Relaxed structures: Fm-3m Ag(111) on Pbcn BiVO4(001)

8 cells of Ag(111) on 1 of BiVO4(001), with [1-21] along [100]; the film is strained by +3.3% and +0.3% in the plane and −1.2% along its normal. The learned potential PET-MAD placed the film on the substrate, for up to three pairs of terminations. DFT then relaxed up to 6 Å on each side of the interface, with the rest of the substrate held and the rest of the film rigid, and the same atoms of each slab alone.

The strained slab of Fm-3m Ag(111) alone (Ag40), relaxed in r2SCAN+rVV10:
40
Lattice="5.0138 0 0 0 11.925 0 0 0 22.4" pbc="T T F"
Ag 1.256 0.106 6.589
Ag 3.763 1.597 6.589
Ag 1.256 3.088 6.589
Ag 3.763 4.579 6.589
Ag 1.256 6.07 6.589
Ag 3.763 7.56 6.588
Ag 1.257 9.05 6.589
Ag 3.764 10.541 6.589
Ag 2.975 0.107 8.888
Ag 0.468 1.597 8.888
Ag 2.975 3.089 8.889
Ag 0.468 4.58 8.888
Ag 2.975 6.069 8.889
Ag 0.468 7.56 8.888
Ag 2.974 9.05 8.888
Ag 0.468 10.541 8.889
Ag 4.678 0.107 11.204
Ag 2.171 1.598 11.204
Ag 4.678 3.088 11.204
Ag 2.171 4.579 11.204
Ag 4.678 6.07 11.204
Ag 2.171 7.56 11.204
Ag 4.678 9.051 11.204
Ag 2.171 10.542 11.204
Ag 1.37 0.108 13.51
Ag 3.876 1.599 13.51
Ag 1.37 3.089 13.51
Ag 3.876 4.58 13.51
Ag 1.37 6.07 13.51
Ag 3.876 7.561 13.51
Ag 1.37 9.052 13.51
Ag 3.876 10.542 13.51
Ag 3.069 0.109 15.83
Ag 0.562 1.599 15.83
Ag 3.069 3.09 15.83
Ag 0.562 4.58 15.83
Ag 3.069 6.071 15.83
Ag 0.562 7.562 15.83
Ag 3.069 9.052 15.83
Ag 0.562 10.543 15.83
